Relaxed structures from a DFT study of HCO adsorbed on Ir(111) precovered with 3.9 CH per nm²

They can include metastable forms and reference structures, such as a clean host or a free molecule. Learned potentials proposed many of the starting structures, and made any amorphous part.

A slab (C5H5Ir96O), relaxed in rev-vdW-DF2 with the first 64 atoms held:
107
Lattice="10.9144 0 0 -5.4572 9.4522 0 0 0 27.5" pbc="T T F"
Ir 1.364 0.788 6
Ir 4.093 0.788 6
Ir 6.822 0.788 6
Ir 9.55 0.788 6
Ir 0 3.151 6
Ir 2.729 3.151 6
Ir 5.457 3.151 6
Ir 8.186 3.151 6
Ir -1.364 5.514 6
Ir 1.364 5.514 6
Ir 4.093 5.514 6
Ir 6.822 5.514 6
Ir -2.729 7.877 6
Ir 0 7.877 6
Ir 2.729 7.877 6
Ir 5.457 7.877 6
Ir 0 0 8.228
Ir 2.729 0 8.228
Ir 5.457 0 8.228
Ir 8.186 0 8.228
Ir -1.364 2.363 8.228
Ir 1.364 2.363 8.228
Ir 4.093 2.363 8.228
Ir 6.822 2.363 8.228
Ir -2.729 4.726 8.228
Ir 0 4.726 8.228
Ir 2.729 4.726 8.228
Ir 5.457 4.726 8.228
Ir -4.093 7.089 8.228
Ir -1.364 7.089 8.228
Ir 1.364 7.089 8.228
Ir 4.093 7.089 8.228
Ir 0 1.575 10.456
Ir 2.729 1.575 10.456
Ir 5.457 1.575 10.456
Ir 8.186 1.575 10.456
Ir -1.364 3.938 10.456
Ir 1.364 3.938 10.456
Ir 4.093 3.938 10.456
Ir 6.822 3.938 10.456
Ir -2.729 6.301 10.456
Ir 0 6.301 10.456
Ir 2.729 6.301 10.456
Ir 5.457 6.301 10.456
Ir -4.093 8.665 10.456
Ir -1.364 8.665 10.456
Ir 1.364 8.665 10.456
Ir 4.093 8.665 10.456
Ir 1.364 0.788 12.684
Ir 4.093 0.788 12.684
Ir 6.822 0.788 12.684
Ir 9.55 0.788 12.684
Ir 0 3.151 12.684
Ir 2.729 3.151 12.684
Ir 5.457 3.151 12.684
Ir 8.186 3.151 12.684
Ir -1.364 5.514 12.684
Ir 1.364 5.514 12.684
Ir 4.093 5.514 12.684
Ir 6.822 5.514 12.684
Ir -2.729 7.877 12.684
Ir 0 7.877 12.684
Ir 2.729 7.877 12.684
Ir 5.457 7.877 12.684
Ir -0.002 0.006 14.882
Ir 4.121 2.347 14.947
Ir -1.363 2.362 14.877
Ir 1.358 2.36 14.889
Ir 6.828 2.361 14.908
Ir 0.013 4.719 14.925
Ir 2.728 4.734 14.889
Ir 5.46 4.724 14.873
Ir 8.182 4.72 14.878
Ir -4.076 7.08 14.924
Ir -1.361 7.095 14.878
Ir 1.365 7.089 14.877
Ir 4.087 7.087 14.882
Ir 0.004 9.448 14.908
Ir 2.735 9.448 14.93
Ir -2.726 9.451 14.873
Ir 5.458 1.575 17.113
Ir 1.411 3.912 17.069
Ir 6.843 3.953 17.136
Ir -2.667 6.266 17.065
Ir -1.366 8.639 17.136
Ir 4.169 8.621 17.067
Ir 8.17 1.543 17.243
Ir 0.001 1.568 17.15
Ir 2.709 1.621 17.165
Ir 4.044 3.933 17.165
Ir -1.375 3.966 17.175
Ir -0.029 6.297 17.175
Ir 2.735 6.304 17.15
Ir 5.455 6.341 17.172
Ir -4.128 8.646 17.172
Ir 1.384 8.694 17.243
C 2.743 0.001 18.369
C -1.311 2.39 18.423
C 5.463 4.713 18.369
C 1.368 7.029 18.423
C 7.097 0.628 18.859
O 5.989 1.268 19.131
H 2.775 0 19.468
H -1.256 2.407 19.52
H 5.48 4.686 19.468
H 1.381 6.973 19.52
H 7.678 0.293 19.738

A slab (C5H5Ir96O), relaxed in rev-vdW-DF2 with the first 64 atoms held:
107
Lattice="10.9144 0 0 -5.4572 9.4522 0 0 0 27.5" pbc="T T F"
Ir 1.364 0.788 6
Ir 4.093 0.788 6
Ir 6.822 0.788 6
Ir 9.55 0.788 6
Ir 0 3.151 6
Ir 2.729 3.151 6
Ir 5.457 3.151 6
Ir 8.186 3.151 6
Ir -1.364 5.514 6
Ir 1.364 5.514 6
Ir 4.093 5.514 6
Ir 6.822 5.514 6
Ir -2.729 7.877 6
Ir 0 7.877 6
Ir 2.729 7.877 6
Ir 5.457 7.877 6
Ir 0 0 8.228
Ir 2.729 0 8.228
Ir 5.457 0 8.228
Ir 8.186 0 8.228
Ir -1.364 2.363 8.228
Ir 1.364 2.363 8.228
Ir 4.093 2.363 8.228
Ir 6.822 2.363 8.228
Ir -2.729 4.726 8.228
Ir 0 4.726 8.228
Ir 2.729 4.726 8.228
Ir 5.457 4.726 8.228
Ir -4.093 7.089 8.228
Ir -1.364 7.089 8.228
Ir 1.364 7.089 8.228
Ir 4.093 7.089 8.228
Ir 0 1.575 10.456
Ir 2.729 1.575 10.456
Ir 5.457 1.575 10.456
Ir 8.186 1.575 10.456
Ir -1.364 3.938 10.456
Ir 1.364 3.938 10.456
Ir 4.093 3.938 10.456
Ir 6.822 3.938 10.456
Ir -2.729 6.301 10.456
Ir 0 6.301 10.456
Ir 2.729 6.301 10.456
Ir 5.457 6.301 10.456
Ir -4.093 8.665 10.456
Ir -1.364 8.665 10.456
Ir 1.364 8.665 10.456
Ir 4.093 8.665 10.456
Ir 1.364 0.788 12.684
Ir 4.093 0.788 12.684
Ir 6.822 0.788 12.684
Ir 9.55 0.788 12.684
Ir 0 3.151 12.684
Ir 2.729 3.151 12.684
Ir 5.457 3.151 12.684
Ir 8.186 3.151 12.684
Ir -1.364 5.514 12.684
Ir 1.364 5.514 12.684
Ir 4.093 5.514 12.684
Ir 6.822 5.514 12.684
Ir -2.729 7.877 12.684
Ir 0 7.877 12.684
Ir 2.729 7.877 12.684
Ir 5.457 7.877 12.684
Ir 5.467 0.013 14.89
Ir 8.185 0.006 14.876
Ir 6.813 2.347 14.896
Ir -1.343 2.36 14.913
Ir 1.363 2.36 14.873
Ir 4.091 2.36 14.897
Ir -2.726 4.729 14.883
Ir 0.002 4.721 14.878
Ir 2.739 4.705 14.936
Ir 5.465 4.718 14.919
Ir -4.09 7.09 14.867
Ir -1.363 7.089 14.895
Ir 1.383 7.077 14.914
Ir 4.09 7.102 14.893
Ir -2.726 9.437 14.9
Ir 5.455 9.449 14.9
Ir 0.003 1.545 17.143
Ir 2.734 1.527 17.137
Ir 6.867 3.917 17.056
Ir 4.12 3.972 17.142
Ir 2.759 6.282 17.072
Ir -4.095 8.668 17.149
Ir -1.321 8.683 17.072
Ir 8.19 1.626 17.163
Ir -1.421 3.945 17.161
Ir 1.382 3.959 17.237
Ir -2.72 6.299 17.156
Ir 5.414 6.297 17.171
Ir -0.01 6.357 17.168
Ir 1.317 8.646 17.165
Ir 4.097 8.665 17.151
Ir 5.419 1.615 17.251
C 8.17 0.009 18.369
C 1.383 2.289 18.403
C -0.069 4.782 18.406
C 6.814 7.078 18.384
C 5.05 2.271 19.053
O 4.467 3.376 19.227
H 8.184 0.005 19.468
H 1.365 2.24 19.5
H -0.118 4.784 19.503
H 6.808 7.08 19.483
H 5.328 1.711 19.971

A slab (C5H5Ir96O), relaxed in rev-vdW-DF2 with the first 64 atoms held:
107
Lattice="10.9144 0 0 -5.4572 9.4522 0 0 0 27.5" pbc="T T F"
Ir 1.364 0.788 6
Ir 4.093 0.788 6
Ir 6.822 0.788 6
Ir 9.55 0.788 6
Ir 0 3.151 6
Ir 2.729 3.151 6
Ir 5.457 3.151 6
Ir 8.186 3.151 6
Ir -1.364 5.514 6
Ir 1.364 5.514 6
Ir 4.093 5.514 6
Ir 6.822 5.514 6
Ir -2.729 7.877 6
Ir 0 7.877 6
Ir 2.729 7.877 6
Ir 5.457 7.877 6
Ir 0 0 8.228
Ir 2.729 0 8.228
Ir 5.457 0 8.228
Ir 8.186 0 8.228
Ir -1.364 2.363 8.228
Ir 1.364 2.363 8.228
Ir 4.093 2.363 8.228
Ir 6.822 2.363 8.228
Ir -2.729 4.726 8.228
Ir 0 4.726 8.228
Ir 2.729 4.726 8.228
Ir 5.457 4.726 8.228
Ir -4.093 7.089 8.228
Ir -1.364 7.089 8.228
Ir 1.364 7.089 8.228
Ir 4.093 7.089 8.228
Ir 0 1.575 10.456
Ir 2.729 1.575 10.456
Ir 5.457 1.575 10.456
Ir 8.186 1.575 10.456
Ir -1.364 3.938 10.456
Ir 1.364 3.938 10.456
Ir 4.093 3.938 10.456
Ir 6.822 3.938 10.456
Ir -2.729 6.301 10.456
Ir 0 6.301 10.456
Ir 2.729 6.301 10.456
Ir 5.457 6.301 10.456
Ir -4.093 8.665 10.456
Ir -1.364 8.665 10.456
Ir 1.364 8.665 10.456
Ir 4.093 8.665 10.456
Ir 1.364 0.788 12.684
Ir 4.093 0.788 12.684
Ir 6.822 0.788 12.684
Ir 9.55 0.788 12.684
Ir 0 3.151 12.684
Ir 2.729 3.151 12.684
Ir 5.457 3.151 12.684
Ir 8.186 3.151 12.684
Ir -1.364 5.514 12.684
Ir 1.364 5.514 12.684
Ir 4.093 5.514 12.684
Ir 6.822 5.514 12.684
Ir -2.729 7.877 12.684
Ir 0 7.877 12.684
Ir 2.729 7.877 12.684
Ir 5.457 7.877 12.684
Ir 5.459 0.004 14.902
Ir 4.101 2.344 14.921
Ir 1.35 2.356 14.881
Ir 6.819 2.361 14.892
Ir 9.549 2.363 14.886
Ir 0.022 4.723 14.904
Ir 2.746 4.718 14.921
Ir 5.462 4.724 14.905
Ir 8.188 4.721 14.884
Ir -4.081 7.091 14.891
Ir -1.362 7.105 14.896
Ir 1.363 7.094 14.886
Ir 4.094 7.104 14.889
Ir -5.451 9.449 14.909
Ir -2.721 9.444 14.872
Ir 2.74 9.445 14.909
Ir 6.846 3.942 17.035
Ir 0.018 1.576 17.147
Ir 2.697 1.597 17.133
Ir 1.405 3.914 17.064
Ir 4.095 3.953 17.143
Ir -1.33 8.677 17.136
Ir 4.106 8.656 17.06
Ir 8.173 1.55 17.174
Ir -1.344 3.991 17.167
Ir -2.676 6.251 17.17
Ir -0.023 6.285 17.163
Ir 2.78 6.278 17.167
Ir 5.437 6.282 17.158
Ir -4.114 8.673 17.248
Ir 1.367 8.724 17.173
Ir 5.498 1.616 17.259
C 2.806 0.046 18.401
C -1.354 2.378 18.38
C 6.832 6.985 18.409
C 1.385 7.093 18.364
C 5.156 2.304 19.059
O 4.505 3.371 19.227
H 2.865 0.051 19.498
H -1.341 2.372 19.479
H 6.849 6.943 19.506
H 1.39 7.09 19.463
H 5.502 1.792 19.982

A slab (C5H5Ir96O), relaxed in rev-vdW-DF2 with the first 64 atoms held:
107
Lattice="10.9144 0 0 -5.4572 9.4522 0 0 0 27.5" pbc="T T F"
Ir 1.364 0.788 6
Ir 4.093 0.788 6
Ir 6.822 0.788 6
Ir 9.55 0.788 6
Ir 0 3.151 6
Ir 2.729 3.151 6
Ir 5.457 3.151 6
Ir 8.186 3.151 6
Ir -1.364 5.514 6
Ir 1.364 5.514 6
Ir 4.093 5.514 6
Ir 6.822 5.514 6
Ir -2.729 7.877 6
Ir 0 7.877 6
Ir 2.729 7.877 6
Ir 5.457 7.877 6
Ir 0 0 8.228
Ir 2.729 0 8.228
Ir 5.457 0 8.228
Ir 8.186 0 8.228
Ir -1.364 2.363 8.228
Ir 1.364 2.363 8.228
Ir 4.093 2.363 8.228
Ir 6.822 2.363 8.228
Ir -2.729 4.726 8.228
Ir 0 4.726 8.228
Ir 2.729 4.726 8.228
Ir 5.457 4.726 8.228
Ir -4.093 7.089 8.228
Ir -1.364 7.089 8.228
Ir 1.364 7.089 8.228
Ir 4.093 7.089 8.228
Ir 0 1.575 10.456
Ir 2.729 1.575 10.456
Ir 5.457 1.575 10.456
Ir 8.186 1.575 10.456
Ir -1.364 3.938 10.456
Ir 1.364 3.938 10.456
Ir 4.093 3.938 10.456
Ir 6.822 3.938 10.456
Ir -2.729 6.301 10.456
Ir 0 6.301 10.456
Ir 2.729 6.301 10.456
Ir 5.457 6.301 10.456
Ir -4.093 8.665 10.456
Ir -1.364 8.665 10.456
Ir 1.364 8.665 10.456
Ir 4.093 8.665 10.456
Ir 1.364 0.788 12.684
Ir 4.093 0.788 12.684
Ir 6.822 0.788 12.684
Ir 9.55 0.788 12.684
Ir 0 3.151 12.684
Ir 2.729 3.151 12.684
Ir 5.457 3.151 12.684
Ir 8.186 3.151 12.684
Ir -1.364 5.514 12.684
Ir 1.364 5.514 12.684
Ir 4.093 5.514 12.684
Ir 6.822 5.514 12.684
Ir -2.729 7.877 12.684
Ir 0 7.877 12.684
Ir 2.729 7.877 12.684
Ir 5.457 7.877 12.684
Ir 0.006 0.002 14.889
Ir -1.364 2.366 14.876
Ir 1.359 2.358 14.885
Ir 4.113 2.352 14.92
Ir 6.827 2.37 14.886
Ir 0.014 4.716 14.915
Ir 2.73 4.735 14.887
Ir 5.464 4.73 14.872
Ir 8.182 4.726 14.904
Ir -4.064 7.072 14.934
Ir -1.37 7.09 14.907
Ir 1.362 7.088 14.876
Ir 4.093 7.085 14.888
Ir -2.728 9.445 14.873
Ir -0.003 9.447 14.886
Ir 2.751 9.441 14.918
Ir 5.515 1.545 17.071
Ir 0.018 1.566 17.147
Ir 1.415 3.91 17.067
Ir 6.83 3.921 17.131
Ir 2.751 6.294 17.149
Ir 4.146 8.636 17.069
Ir -1.34 8.668 17.132
Ir 2.729 1.626 17.164
Ir 8.151 1.557 17.17
Ir 4.055 3.918 17.164
Ir -1.354 3.969 17.168
Ir -2.668 6.279 17.241
Ir -0.014 6.279 17.157
Ir 5.45 6.343 17.163
Ir -4.131 8.652 17.166
Ir 1.366 8.708 17.17
C 2.736 0.009 18.357
C -1.356 2.351 18.377
C 5.462 4.722 18.363
C 1.378 7.091 18.372
C -2.624 6.302 19.276
H -1.342 2.344 19.476
H 5.46 4.711 19.463
H 1.357 7.081 19.471
H -2.686 9.417 19.454
H 7.542 5.598 19.72
O -1.919 6.966 19.998

A slab (C5H5Ir96O), relaxed in rev-vdW-DF2 with the first 64 atoms held:
107
Lattice="10.9144 0 0 -5.4572 9.4522 0 0 0 27.5" pbc="T T F"
Ir 1.364 0.788 6
Ir 4.093 0.788 6
Ir 6.822 0.788 6
Ir 9.55 0.788 6
Ir 0 3.151 6
Ir 2.729 3.151 6
Ir 5.457 3.151 6
Ir 8.186 3.151 6
Ir -1.364 5.514 6
Ir 1.364 5.514 6
Ir 4.093 5.514 6
Ir 6.822 5.514 6
Ir -2.729 7.877 6
Ir 0 7.877 6
Ir 2.729 7.877 6
Ir 5.457 7.877 6
Ir 0 0 8.228
Ir 2.729 0 8.228
Ir 5.457 0 8.228
Ir 8.186 0 8.228
Ir -1.364 2.363 8.228
Ir 1.364 2.363 8.228
Ir 4.093 2.363 8.228
Ir 6.822 2.363 8.228
Ir -2.729 4.726 8.228
Ir 0 4.726 8.228
Ir 2.729 4.726 8.228
Ir 5.457 4.726 8.228
Ir -4.093 7.089 8.228
Ir -1.364 7.089 8.228
Ir 1.364 7.089 8.228
Ir 4.093 7.089 8.228
Ir 0 1.575 10.456
Ir 2.729 1.575 10.456
Ir 5.457 1.575 10.456
Ir 8.186 1.575 10.456
Ir -1.364 3.938 10.456
Ir 1.364 3.938 10.456
Ir 4.093 3.938 10.456
Ir 6.822 3.938 10.456
Ir -2.729 6.301 10.456
Ir 0 6.301 10.456
Ir 2.729 6.301 10.456
Ir 5.457 6.301 10.456
Ir -4.093 8.665 10.456
Ir -1.364 8.665 10.456
Ir 1.364 8.665 10.456
Ir 4.093 8.665 10.456
Ir 1.364 0.788 12.684
Ir 4.093 0.788 12.684
Ir 6.822 0.788 12.684
Ir 9.55 0.788 12.684
Ir 0 3.151 12.684
Ir 2.729 3.151 12.684
Ir 5.457 3.151 12.684
Ir 8.186 3.151 12.684
Ir -1.364 5.514 12.684
Ir 1.364 5.514 12.684
Ir 4.093 5.514 12.684
Ir 6.822 5.514 12.684
Ir -2.729 7.877 12.684
Ir 0 7.877 12.684
Ir 2.729 7.877 12.684
Ir 5.457 7.877 12.684
Ir -1.361 2.371 14.883
Ir 1.366 2.365 14.874
Ir 4.087 2.354 14.885
Ir 6.835 2.355 14.927
Ir -2.724 4.73 14.88
Ir -0.002 4.737 14.908
Ir 2.75 4.714 14.922
Ir 5.462 4.736 14.885
Ir -4.087 7.087 14.899
Ir -1.357 7.085 14.918
Ir 1.355 7.086 14.908
Ir 4.092 7.087 14.874
Ir -5.435 9.44 14.913
Ir -2.724 9.449 14.899
Ir -0.001 9.447 14.88
Ir 2.724 9.445 14.883
Ir 8.246 1.54 17.07
Ir -1.351 3.911 17.133
Ir 4.149 3.905 17.073
Ir 0.073 6.259 17.133
Ir -4.064 8.648 17.057
Ir 1.394 8.667 17.134
Ir -0.033 1.556 17.172
Ir 2.749 1.567 17.152
Ir 5.456 1.613 17.172
Ir 6.788 3.92 17.171
Ir 1.373 3.966 17.171
Ir 2.709 6.28 17.172
Ir 5.475 6.288 17.151
Ir 4.094 8.703 17.173
Ir -2.738 6.331 17.264
Ir -1.395 8.658 17.264
C 5.542 0.035 18.404
C 1.375 2.353 18.381
C 8.197 4.635 18.403
C 4.107 7.085 18.381
C -1.638 7.246 18.846
O -0.529 6.608 19.123
H 5.615 0.016 19.5
H 1.377 2.354 19.48
H 8.247 4.582 19.499
H 4.108 7.082 19.48
H -2.216 7.58 19.727

A slab (C4H4Ir96), relaxed in rev-vdW-DF2 with the first 64 atoms held:
104
Lattice="10.9144 0 0 -5.4572 9.4522 0 0 0 27.5" pbc="T T F"
Ir 1.364 0.788 6
Ir 4.093 0.788 6
Ir 6.822 0.788 6
Ir 9.55 0.788 6
Ir 0 3.151 6
Ir 2.729 3.151 6
Ir 5.457 3.151 6
Ir 8.186 3.151 6
Ir -1.364 5.514 6
Ir 1.364 5.514 6
Ir 4.093 5.514 6
Ir 6.822 5.514 6
Ir -2.729 7.877 6
Ir 0 7.877 6
Ir 2.729 7.877 6
Ir 5.457 7.877 6
Ir 0 0 8.228
Ir 2.729 0 8.228
Ir 5.457 0 8.228
Ir 8.186 0 8.228
Ir -1.364 2.363 8.228
Ir 1.364 2.363 8.228
Ir 4.093 2.363 8.228
Ir 6.822 2.363 8.228
Ir -2.729 4.726 8.228
Ir 0 4.726 8.228
Ir 2.729 4.726 8.228
Ir 5.457 4.726 8.228
Ir -4.093 7.089 8.228
Ir -1.364 7.089 8.228
Ir 1.364 7.089 8.228
Ir 4.093 7.089 8.228
Ir 0 1.575 10.456
Ir 2.729 1.575 10.456
Ir 5.457 1.575 10.456
Ir 8.186 1.575 10.456
Ir -1.364 3.938 10.456
Ir 1.364 3.938 10.456
Ir 4.093 3.938 10.456
Ir 6.822 3.938 10.456
Ir -2.729 6.301 10.456
Ir 0 6.301 10.456
Ir 2.729 6.301 10.456
Ir 5.457 6.301 10.456
Ir -4.093 8.665 10.456
Ir -1.364 8.665 10.456
Ir 1.364 8.665 10.456
Ir 4.093 8.665 10.456
Ir 1.364 0.788 12.684
Ir 4.093 0.788 12.684
Ir 6.822 0.788 12.684
Ir 9.55 0.788 12.684
Ir 0 3.151 12.684
Ir 2.729 3.151 12.684
Ir 5.457 3.151 12.684
Ir 8.186 3.151 12.684
Ir -1.364 5.514 12.684
Ir 1.364 5.514 12.684
Ir 4.093 5.514 12.684
Ir 6.822 5.514 12.684
Ir -2.729 7.877 12.684
Ir 0 7.877 12.684
Ir 2.729 7.877 12.684
Ir 5.457 7.877 12.684
Ir 5.466 -0.001 14.883
Ir 8.192 0 14.878
Ir -1.338 2.357 14.916
Ir 1.36 2.36 14.876
Ir 4.087 2.364 14.887
Ir 6.827 2.352 14.89
Ir -2.724 4.729 14.893
Ir -0.004 4.718 14.881
Ir 2.722 4.713 14.903
Ir 5.472 4.728 14.905
Ir -4.087 7.09 14.871
Ir -1.367 7.083 14.901
Ir 1.386 7.072 14.913
Ir 4.094 7.099 14.896
Ir -5.454 9.446 14.902
Ir -2.731 9.442 14.913
Ir 0.018 1.537 17.145
Ir 5.426 1.589 17.076
Ir 4.133 3.946 17.078
Ir 6.835 3.883 17.081
Ir 2.767 6.26 17.07
Ir -1.308 8.674 17.081
Ir 2.79 1.534 17.173
Ir 8.187 1.617 17.166
Ir -1.423 3.932 17.169
Ir 1.402 3.944 17.242
Ir -2.717 6.284 17.151
Ir -0.003 6.343 17.169
Ir 5.414 6.271 17.176
Ir 1.324 8.636 17.165
Ir -4.09 8.656 17.155
Ir 4.106 8.653 17.15
C 1.399 2.269 18.409
C -0.059 4.764 18.404
C 6.821 7.058 18.384
C 2.72 9.449 18.367
H 1.367 2.221 19.506
H -0.106 4.764 19.501
H 6.823 7.06 19.483
H 2.73 9.446 19.465
